Relaxed structures: Fm-3m NaI(110) on Fd-3m Si(110)

3 cells of NaI(110) on 4 of Si(110), with [1-1-2] along [1-10]; the film is strained by −1.7% and −1.7% in the plane and +1.4% along its normal. The learned potential PET-MAD placed the film on the substrate, for up to three pairs of terminations. DFT then relaxed up to 6 Å on each side of the interface, with the rest of the substrate held and the rest of the film rigid, and the same atoms of each slab alone.

The interface (8 H, 24 I, 24 Na and 96 Si atoms), relaxed in r2SCAN+rVV10:
152
Lattice="7.6806 0 0 0 10.862 0 0 0 56" pbc="T T F"
H 0.008 2.223 7.487
H 3.848 2.223 7.487
H 1.932 4.58 7.487
H 5.772 4.58 7.487
H 0.008 7.654 7.487
H 3.848 7.654 7.487
H 1.932 10.011 7.487
H 5.772 10.011 7.487
Si 1.927 0.02 8.702
Si 5.768 0.02 8.702
Si 0.008 1.355 8.703
Si 3.849 1.355 8.703
Si 1.927 5.451 8.702
Si 5.768 5.451 8.702
Si 0.008 6.786 8.703
Si 3.849 6.786 8.703
Si 0.006 2.723 10.603
Si 3.846 2.723 10.603
Si 1.927 4.077 10.601
Si 5.767 4.077 10.601
Si 0.006 8.154 10.603
Si 3.846 8.154 10.603
Si 1.927 9.508 10.601
Si 5.767 9.508 10.601
Si 1.922 0.004 12.517
Si 5.763 0.004 12.517
Si 0.004 1.359 12.515
Si 3.844 1.359 12.515
Si 1.922 5.435 12.517
Si 5.763 5.435 12.517
Si 0.004 6.79 12.515
Si 3.844 6.79 12.515
Si 0 2.716 14.43
Si 3.84 2.716 14.43
Si 1.92 4.073 14.43
Si 5.76 4.073 14.43
Si 0 8.146 14.43
Si 3.84 8.146 14.43
Si 1.92 9.504 14.43
Si 5.76 9.504 14.43
Si 1.92 0 16.35
Si 5.76 0 16.35
Si 0 1.358 16.35
Si 3.84 1.358 16.35
Si 1.92 5.431 16.35
Si 5.76 5.431 16.35
Si 0 6.789 16.35
Si 3.84 6.789 16.35
Si 0 2.716 18.27
Si 3.84 2.716 18.27
Si 1.92 4.073 18.27
Si 5.76 4.073 18.27
Si 0 8.146 18.27
Si 3.84 8.146 18.27
Si 1.92 9.504 18.27
Si 5.76 9.504 18.27
Si 1.92 0 20.19
Si 5.76 0 20.19
Si 0 1.358 20.19
Si 3.84 1.358 20.19
Si 1.92 5.431 20.19
Si 5.76 5.431 20.19
Si 0 6.789 20.19
Si 3.84 6.789 20.19
Si 0 2.716 22.11
Si 3.84 2.716 22.11
Si 1.92 4.073 22.11
Si 5.76 4.073 22.11
Si 0 8.146 22.11
Si 3.84 8.146 22.11
Si 1.92 9.504 22.11
Si 5.76 9.504 22.11
Si 1.92 0 24.031
Si 5.76 0 24.031
Si 0 1.358 24.031
Si 3.84 1.358 24.031
Si 1.92 5.431 24.031
Si 5.76 5.431 24.031
Si 0 6.789 24.031
Si 3.84 6.789 24.031
Si 0.004 2.716 25.953
Si 3.839 2.718 25.957
Si 1.913 4.073 25.955
Si 5.759 4.072 25.958
Si 0.007 8.131 25.959
Si 3.827 8.146 25.971
Si 1.91 9.517 25.959
Si 5.77 9.5 25.966
Si 5.782 0.136 27.834
Si 3.816 6.646 27.843
Si 0.074 1.39 27.911
Si 3.827 1.434 27.921
Si 5.771 5.349 27.926
Si 1.838 5.397 27.916
Si 7.607 6.807 27.894
Si 1.986 10.845 27.888
Si 3.713 8.413 29.312
Si 5.89 9.233 29.305
Si 7.561 2.895 29.742
Si 2.024 3.881 29.742
Si 0.07 8.058 29.892
Si 1.843 9.587 29.877
Si 3.932 2.545 29.994
Si 5.658 4.238 30.001
Na 2.893 0.324 32.037
I 7.491 1.468 31.983
I 2.079 5.273 32.004
Na 6.704 6.448 32.066
Na 4.784 3.37 32.694
I 4.759 8.781 32.685
Na 0.931 3.357 34.588
I 0.923 8.781 34.667
I 3.505 1.571 34.809
I 6.041 5.147 34.817
Na 3.461 7.08 34.845
Na 6.07 10.485 34.838
I 7.344 1.563 36.968
I 2.191 5.144 36.973
Na 7.374 7.05 36.993
Na 2.158 10.523 36.985
Na 4.768 3.355 37.111
I 4.765 8.787 37.134
I 3.486 1.544 39.339
Na 0.926 3.355 39.339
I 6.046 5.165 39.339
Na 3.486 6.975 39.339
I 0.926 8.786 39.339
Na 6.046 10.596 39.339
I 7.326 1.544 41.626
Na 4.766 3.355 41.626
I 2.206 5.165 41.626
Na 7.326 6.975 41.626
I 4.766 8.786 41.626
Na 2.206 10.596 41.626
I 3.486 1.544 43.914
Na 0.926 3.355 43.914
I 6.046 5.165 43.914
Na 3.486 6.975 43.914
I 0.926 8.786 43.914
Na 6.046 10.596 43.914
I 7.332 1.543 46.154
I 2.211 5.164 46.154
I 4.772 8.785 46.154
Na 4.774 3.355 46.295
Na 7.334 6.975 46.295
Na 2.214 10.596 46.295
Na 0.935 3.353 48.26
Na 3.496 6.974 48.26
Na 6.056 10.594 48.26
I 3.494 1.538 48.535
I 6.054 5.158 48.535
I 0.933 8.779 48.535

The strained slab of Fm-3m NaI(110) alone (24 I and 24 Na atoms), relaxed in r2SCAN+rVV10:
48
Lattice="7.6806 0 0 0 10.862 0 0 0 30.24" pbc="T T F"
I 7.327 1.537 7.073
I 2.206 5.158 7.073
I 4.766 8.779 7.073
Na 4.769 3.354 7.373
Na 7.33 6.975 7.373
Na 2.209 10.596 7.373
Na 0.924 3.353 9.304
Na 3.484 6.973 9.304
Na 6.044 10.594 9.304
I 3.485 1.545 9.48
I 6.045 5.166 9.48
I 0.924 8.787 9.48
I 7.319 1.546 11.68
Na 4.761 3.356 11.741
I 2.199 5.166 11.68
Na 7.321 6.976 11.741
I 4.759 8.787 11.68
Na 2.2 10.597 11.741
I 3.476 1.546 13.971
Na 0.916 3.357 13.971
I 6.036 5.167 13.971
Na 3.476 6.977 13.971
I 0.916 8.788 13.971
Na 6.036 10.598 13.971
I 7.316 1.546 16.259
Na 4.756 3.357 16.259
I 2.196 5.167 16.259
Na 7.316 6.977 16.259
I 4.756 8.788 16.259
Na 2.196 10.598 16.259
I 3.476 1.546 18.547
Na 0.916 3.357 18.547
I 6.036 5.167 18.547
Na 3.476 6.977 18.547
I 0.916 8.788 18.547
Na 6.036 10.598 18.547
I 7.322 1.545 20.786
I 2.201 5.166 20.786
I 4.762 8.786 20.786
Na 4.764 3.357 20.927
Na 7.324 6.977 20.927
Na 2.204 10.598 20.927
Na 0.925 3.355 22.892
Na 3.486 6.975 22.892
Na 6.046 10.596 22.892
I 3.483 1.539 23.167
I 6.044 5.16 23.167
I 0.923 8.781 23.167
